Relaxed surfaces of LaPZn2N4 (P3121)

Miller indices refer to the conventional cell with roughly a = 5.2 Å, c = 12.8 Å. A slab's termination, or an adsorbate's site, needn't be the most stable one. Unless it was free, the lattice is the bulk crystal's, which may come from another functional.

A (10-10) slab (9 La, 36 N, 9 P and 18 Zn atoms), relaxed in r2SCAN:
72
Lattice="5.136 0 0 0 12.6761 0 0 0 29.669" pbc="T T F"
La 4.039 4.415 8.049
N 1.434 5.006 8.267
N 1.4 7.72 8.597
Zn 1.876 9.434 8.843
N 3.142 2.392 8.976
P 1.845 6.269 9.229
Zn 1.493 3.228 9.291
N 3.481 6.223 9.473
N 1.179 10.667 10.001
Zn 4.64 11.63 10.178
La 4.692 8.224 10.319
P 3.965 2.168 10.365
N 5.061 3.428 10.375
N 4.847 0.802 10.538
N 1.105 6.207 10.741
Zn 4.38 5.255 10.896
N 3.518 10.406 11.306
P 1.877 10.547 11.521
Zn 1.359 1.104 11.625
N 2.971 2.257 11.714
Zn 1.909 7.327 12.159
N 1.241 9.234 12.319
La 1.471 4.225 12.406
N 1.499 11.882 12.431
N 4.032 4.99 12.813
N 3.804 7.628 12.826
La 4.022 0.059 12.921
Zn 4.499 9.558 12.977
N 0.427 2.028 13.485
Zn 3.907 3.088 13.465
P 4.408 6.341 13.683
N 0.918 6.448 13.851
Zn 1.809 11.534 14.4
N 3.722 10.62 14.475
P 1.383 2.113 14.834
N 2.378 3.436 14.753
La 2.191 8.451 14.834
N 2.378 0.789 14.916
N 3.722 6.282 15.194
Zn 1.809 5.367 15.269
N 0.918 10.453 15.818
P 4.408 10.56 15.986
Zn 3.907 1.137 16.204
N 0.427 2.198 16.183
La 4.022 4.166 16.748
Zn 4.499 7.343 16.692
N 3.804 9.273 16.843
N 4.032 11.912 16.856
N 1.499 5.019 17.238
La 1.471 0 17.263
N 1.241 7.667 17.35
Zn 1.909 9.575 17.51
N 2.971 1.968 17.955
Zn 1.359 3.121 18.043
P 1.877 6.355 18.148
N 3.518 6.495 18.363
Zn 4.38 11.646 18.773
N 1.105 10.694 18.928
N 4.847 3.423 19.131
N 5.061 0.797 19.294
P 3.965 2.057 19.304
La 4.692 8.677 19.35
Zn 4.64 5.271 19.491
N 1.179 6.235 19.668
N 3.481 10.679 20.196
Zn 1.493 0.998 20.378
P 1.845 10.633 20.44
N 3.142 1.833 20.693
Zn 1.876 7.468 20.826
N 1.4 9.182 21.072
N 1.434 11.895 21.402
La 4.039 12.487 21.62

A (0001) slab (6 La, 24 N, 6 P and 12 Zn atoms), relaxed in r2SCAN with the first 18 atoms held:
48
Lattice="5.136 0 0 0 8.8957 0 0 0 28.3161" pbc="T T F"
La 1.482 2.567 12.045
La 4.05 7.014 12.045
N 4.038 2.164 12.835
N 1.47 6.612 12.835
Zn 4.398 4.124 13.16
Zn 1.83 8.571 13.16
N 1.171 4.178 14.075
N 3.739 8.626 14.075
N 0.932 1.075 14.241
P 4.418 1.243 14.158
N 3.5 5.523 14.241
P 1.85 5.691 14.158
Zn 1.934 2.701 15.156
Zn 4.502 7.149 15.156
N 3.811 2.033 15.481
N 1.243 6.481 15.481
La 2.172 0 16.271
La 4.74 4.448 16.271
La 1.456 6.353 8.064
N 2.215 8.599 8.446
N 5.064 4.612 8.63
Zn 1.179 3.124 9.074
Zn 3.829 7.992 9.215
P 1.405 0.05 9.839
N 2.999 5.903 9.843
N 0.512 1.423 9.857
P 3.978 4.537 9.887
N 2.952 3.251 9.997
N 0.384 7.611 9.997
Zn 3.88 1.575 10.665
Zn 1.373 5.83 10.996
N 2.487 0.107 11.121
N 4.939 4.622 11.261
N 3.783 7.078 17.069
N 1.267 2.438 17.17
Zn 4.519 1.738 17.314
Zn 2.088 6.405 18.419
P 4.373 7.755 18.45
N 0.863 7.987 18.382
P 1.808 3.261 18.524
N 3.485 3.448 18.498
N 3.712 0.437 18.596
N 1.094 4.715 18.586
Zn 1.747 0.493 19.228
Zn 4.48 5.169 19.272
N 3.742 6.862 19.667
N 1.451 2.309 19.885
La 4.162 2.062 20.254

A (10-11) slab (9 La, 36 N, 9 P and 18 Zn atoms), relaxed in r2SCAN with the first 24 atoms held:
72
Lattice="5.136 0 0 2.568 13.4338 0 0 0 27.8548" pbc="T T F"
La 4.74 6.501 12.017
La 1.482 1.891 12.393
N 6.307 8.662 12.489
Zn 4.398 9.544 12.741
N 3.033 12.849 12.819
N 4.038 2.503 13.035
Zn 3.94 0.461 13.104
Zn 1.934 4.871 13.296
N 3.5 8.061 13.703
N 4.991 11.19 13.801
P 1.85 8.083 13.89
N 3.811 4.957 14.034
P 4.003 12.482 14.116
N 6.379 6.573 14.197
P 4.418 3.447 14.341
N 2.423 0.34 14.43
N 0.932 3.469 14.528
Zn 4.502 6.659 14.935
Zn 6.508 11.07 15.127
N 6.606 9.027 15.196
N 3.033 12.115 15.412
Zn 1.83 1.986 15.49
N 3.739 2.868 15.742
La 4.05 9.639 15.838
La 2.218 8.025 7.978
N 3.672 9.819 8.221
La 3.976 3.301 8.322
N 3.105 1.109 8.598
Zn 2.243 11.022 8.723
N 1.536 3.861 8.798
Zn 4.587 6.355 9.06
Zn 1.469 1.831 9.186
N 6.1 9.492 9.454
P 4.441 9.501 9.641
N 7.468 12.657 9.636
N 1.323 6.413 9.773
P 3.956 0.536 9.872
P 1.876 4.863 10.055
N 3.842 7.982 10.055
N 4.999 1.81 10.222
N 3.558 4.892 10.213
Zn 1.967 8.121 10.803
Zn 3.93 12.547 10.843
N 4.055 10.482 10.929
N 2.984 0.202 11.182
Zn 4.431 3.469 11.325
N 1.217 4.356 11.502
La 6.589 11.16 11.685
La 2.332 4.895 16.225
La 4.07 0.502 16.6
N 3.806 7.211 16.721
Zn 1.874 8.009 16.922
N 5.544 11.321 17.011
N 1.52 1.038 17.25
Zn 3.947 12.445 17.373
N 2.411 9.726 17.982
N 6.094 6.644 18.103
P 4.41 6.728 18.222
N 1.377 3.444 18.315
P 6.53 11.03 18.318
Zn 4.564 3.487 18.394
N 3.777 5.247 18.5
P 1.95 1.918 18.615
N 7.478 12.321 18.574
N 3.587 1.854 18.719
Zn 1.936 5.129 19.05
Zn 4.017 9.792 19.025
N 4.085 7.781 19.437
Zn 4.816 0.543 19.583
N 5.67 10.48 19.601
La 6.52 8.346 19.923
N 1.29 1.424 20.005

A (01-12) slab (9 La, 36 N, 9 P and 18 Zn atoms), relaxed in r2SCAN:
72
Lattice="5.136 0 0 0 15.486 0 0 0 27.0621" pbc="T T F"
Zn 1.92 9.554 8.068
N 1.082 11.129 8.483
N 2.064 2.426 8.578
Zn 3.653 1.47 8.76
Zn 1.57 4.155 8.813
N 1.52 7.924 8.787
N 0.085 0.566 9.095
La 4.574 13.582 9.133
N 3.506 11.421 9.738
N 1.671 13.386 9.671
P 1.16 1.583 9.758
P 1.919 11.773 9.761
La 4.766 9.394 9.92
N 1.445 5.521 10.053
P 1.926 7.169 10.146
La 4.051 4.854 10.399
N 3.532 7.162 10.426
N 2.302 0.837 10.67
N 0.362 2.736 10.693
N 1.225 11.176 11.177
Zn 2.084 14.389 11.272
Zn 3.919 1.769 11.469
N 1.166 7.801 11.48
Zn 4.495 11.784 11.562
Zn 1.34 4.291 11.837
N 3.891 13.634 11.86
Zn 1.966 9.536 12.068
Zn 4.408 7.252 12.152
N 3.031 3.516 12.414
N 3.854 10.138 12.51
N 4.988 5.316 12.707
N 4.117 0.605 13.087
La 1.505 1.393 13.072
N 1.039 14.356 13.104
P 4.518 14.46 13.13
P 3.987 4.284 13.531
La 2.153 12.027 13.531
P 4.518 9.595 13.932
La 1.505 7.176 13.99
N 4.117 7.963 13.975
N 1.039 9.699 13.958
N 4.988 3.253 14.355
N 3.031 5.052 14.648
N 3.854 13.917 14.552
Zn 4.408 1.317 14.911
Zn 1.966 14.519 14.994
Zn 1.34 4.278 15.225
N 3.891 10.421 15.202
Zn 4.495 12.271 15.5
N 1.166 0.767 15.582
Zn 3.919 6.8 15.593
Zn 2.084 9.665 15.79
N 1.225 12.879 15.885
N 0.362 5.832 16.369
N 2.302 7.732 16.392
N 3.532 1.407 16.636
La 4.051 3.714 16.663
P 1.926 1.4 16.916
N 1.445 3.048 17.01
La 4.766 14.661 17.142
P 1.16 6.986 17.304
P 1.919 12.282 17.301
N 3.506 12.634 17.324
N 1.671 10.669 17.391
La 4.574 10.473 17.929
N 0.085 8.002 17.967
Zn 1.57 4.413 18.249
N 1.52 0.645 18.275
Zn 3.653 7.099 18.302
N 2.064 6.143 18.484
N 1.082 12.926 18.579
Zn 1.92 14.501 18.995
